Relaxed point defects in ScZrRuCu (P4/nmm)

Each is one defect in a periodic cell, named by the atoms that it adds and removes. Nearby atoms may have rearranged, and its site needn't be the most stable one. Unless it was free, the lattice is the bulk crystal's, which may come from another functional.

One interstitial He atom (Cu4HeRu4Sc4Zr4), relaxed in r2SCAN with the lattice free:
17
Lattice="4.6234 -4.6234 0 -9.2611 -0.0144 -0.0312 23.1307 0.0139 -6.4793" pbc="T T T"
Sc 21.972 -3.462 -6.474
Sc 17.206 -3.434 -6.469
Sc 15.06 -1.288 -6.469
Sc 19.655 -1.145 -6.474
Cu 12.658 -1.212 -4.905
Cu 17.393 -1.101 -4.863
Ru 15.036 -3.457 -4.79
Ru 19.784 -3.333 -4.632
Zr 8.143 -3.46 -3.29
Zr 5.787 -1.104 -3.29
Zr 12.736 -3.445 -3.178
Zr 10.425 -1.134 -3.178
Cu 5.952 -3.295 -1.855
Ru -1.218 -1.218 -1.775
Ru 3.481 -1.143 -1.648
Cu 1.101 -3.523 -1.538
He -4.276 -4.276 -0.203
